Relaxed surfaces of LaSb2Li3 (P-3m1)

Miller indices refer to the conventional cell with roughly a = 4.6 Å, c = 7.5 Å. A slab's termination, or an adsorbate's site, needn't be the most stable one. Unless it was free, the lattice is the bulk crystal's, which may come from another functional.

A (0001) slab (4 La, 12 Li and 8 Sb atoms), relaxed in r2SCAN:
24
Lattice="4.6391 0 0 0 8.0352 0 0 0 30.6047" pbc="T T F"
Li 0 8.007 8.34
Li 0 2.828 8.867
Li 2.32 6.581 9.137
Sb 2.32 1.281 9.473
Sb 0 5.418 9.686
La 2.32 4.001 11.504
La 0 0.007 11.622
Sb 0 2.687 13.484
Sb 2.32 6.688 13.506
Li 0 5.358 14.228
Li 2.32 1.339 14.262
Li 2.32 4.046 15.263
Li 0 8.007 15.342
Li 0 2.679 16.343
Li 2.32 6.695 16.377
Sb 2.32 1.33 17.12
Sb 0 5.364 17.099
La 2.32 4.01 18.982
La 0 0.016 19.101
Sb 2.32 6.634 20.919
Sb 0 2.737 21.131
Li 0 5.471 21.468
Li 2.32 1.189 21.738
Li 2.32 4.046 22.265

A (0001) slab (2 La, 6 Li and 4 Sb atoms), relaxed in r2SCAN with the first 5 atoms held:
12
Lattice="4.6391 0 0 -2.3195 4.0176 0 0 0 29.5483" pbc="T T F"
Sb 0 2.678 13.496
Li 2.32 1.339 14.246
Li 0 0 15.302
Li 0 2.678 16.359
Sb 2.32 1.339 17.108
Li 0 0 8.26
Li 0 2.678 9.346
Sb 2.32 1.339 9.408
La 0 0 11.655
La 0 0 19.152
Sb 0 2.678 20.906
Li 2.32 1.339 21.745

A (01-11) slab (8 La, 24 Li and 16 Sb atoms), relaxed in r2SCAN:
48
Lattice="8.8038 0 0 2.4445 8.9504 0 0 0 29.7984" pbc="T T F"
Li 5.669 8.069 8.376
Li 5.346 1.094 8.581
Li 6.486 5.293 8.576
Sb 8.354 7.325 9.213
Sb 7.275 2.833 9.379
La 10.001 4.487 9.696
La 8.737 0.008 9.755
Sb 2.816 1.566 9.783
Sb 4.073 6.167 9.805
Li 4.707 3.523 10.422
Li 5.964 7.989 10.839
Li 5.606 0.961 11.35
Li 6.805 5.271 11.33
Li 8.896 7.185 11.996
Li 7.761 2.693 12.084
Sb 8.362 0.1 12.902
Sb 9.61 4.612 12.87
La 2.463 1.738 13.098
La 3.684 6.203 13.123
Sb 5.294 3.363 13.351
Sb 6.538 7.833 13.463
Li 5.929 0.809 14.211
Li 7.157 5.235 14.212
Li 8.084 2.578 14.944
Li 9.276 7.107 14.854
Li 1.399 4.45 15.586
Li 2.627 8.877 15.588
Sb 2.017 1.853 16.335
Sb 3.262 6.323 16.447
La 4.871 3.483 16.676
La 6.093 7.948 16.7
Sb 6.553 0.636 16.896
Sb 7.75 5.074 16.929
Li 9.599 6.993 17.714
Li 8.463 2.5 17.803
Li 2.95 8.725 18.449
Li 1.751 4.414 18.468
Li 2.592 1.697 18.959
Li 3.849 6.163 19.377
La 6.179 0.727 20.043
Sb 4.482 3.518 19.994
Sb 5.739 8.119 20.015
La 7.358 5.198 20.102
Sb 10.085 6.852 20.42
Sb 9.006 2.361 20.585
Li 2.07 4.393 21.222
Li 3.21 8.592 21.217
Li 2.886 1.617 21.422

A (01-12) slab (5 La, 15 Li and 10 Sb atoms), relaxed in r2SCAN:
30
Lattice="4.6391 0 0 0 10.9795 0 0 0 27.5988" pbc="T T F"
Sb 2.32 2.283 7.916
Li 0 3.553 8.238
La 0 0.068 8.408
Li 0 7.351 8.522
Li 2.32 5.321 8.651
Sb 2.32 8.72 8.744
Sb 0 5.28 10.471
Li 2.32 6.828 10.89
La 2.32 2.92 11.08
Li 0 8.489 11.056
Li 2.32 10.125 11.176
Sb 0 0.628 11.592
Sb 2.32 8.17 13.298
Li 0 9.663 13.661
Li 2.32 0.391 13.799
La 0 5.88 13.799
Li 0 2.098 13.937
Sb 2.32 3.591 14.301
Sb 0 0.153 16.006
Li 2.32 1.636 16.423
Li 0 3.272 16.543
La 2.32 8.841 16.518
Li 2.32 4.933 16.709
Sb 0 6.481 17.128
Sb 2.32 3.04 18.854
Li 2.32 6.44 18.947
Li 0 4.41 19.077
La 0 0.714 19.191
Li 0 8.208 19.361
Sb 2.32 9.478 19.683

A (01-13) slab (10 La, 30 Li and 20 Sb atoms), relaxed in r2SCAN:
60
Lattice="9.2782 0 0 -2.3195 14.1864 0 0 0 26.235" pbc="T T F"
Li 2.441 0.121 8.054
Li 6.836 0.121 8.055
Sb 2.318 12.749 8.109
Sb 6.959 12.969 8.064
Li 0 1.646 8.264
La 4.661 10.837 8.942
La -0.022 10.835 8.953
Sb 2.321 8.582 9.712
Sb 6.956 8.584 9.723
Li 0.003 7.272 9.847
Li 4.635 7.253 9.782
Sb 2.262 2.223 10.014
Sb 7.016 2.224 10.014
Li 4.638 3.499 10.109
Li 2.304 5.416 10.243
Li 6.974 5.406 10.249
Li 0 3.545 10.429
La 4.638 0.007 10.926
La 6.96 14.155 11.066
Li 2.315 10.488 11.762
Li 6.961 10.476 11.815
Sb 4.639 5.55 12.035
Sb 0.004 12.018 11.971
Sb 4.633 12.018 11.958
Sb -0.001 5.603 12.142
Li 0.011 8.904 12.15
Li 4.626 8.916 12.053
Li 2.327 7.205 12.203
Li 6.95 7.209 12.211
La 2.32 3.413 13.117
La 6.959 3.413 13.117
Li -0.008 13.808 14.032
Li 4.648 13.804 14.024
Sb 4.64 1.224 14.093
Li 2.308 12.109 14.085
Sb 0 1.277 14.2
Li 6.972 12.097 14.182
Sb 2.315 8.995 14.264
Sb 6.964 8.995 14.277
Li 4.637 10.537 14.42
Li 0.004 10.525 14.473
La 4.638 6.858 15.169
La 0.001 6.82 15.309
Li 4.639 3.281 15.806
Li 2.336 1.411 15.992
Li 6.943 1.421 15.986
Li 0.001 3.327 16.126
Sb 2.377 4.603 16.221
Sb 6.901 4.603 16.221
Li 2.317 13.741 16.388
Sb -0.002 12.431 16.523
Sb 4.642 12.429 16.512
Li 6.962 13.761 16.453
La 2.342 10.178 17.281
La 6.937 10.176 17.293
Li 4.639 5.18 17.971
Sb 0.002 8.264 18.126
Li 2.198 6.706 18.181
Li 7.082 6.706 18.18
Sb 4.639 8.044 18.171
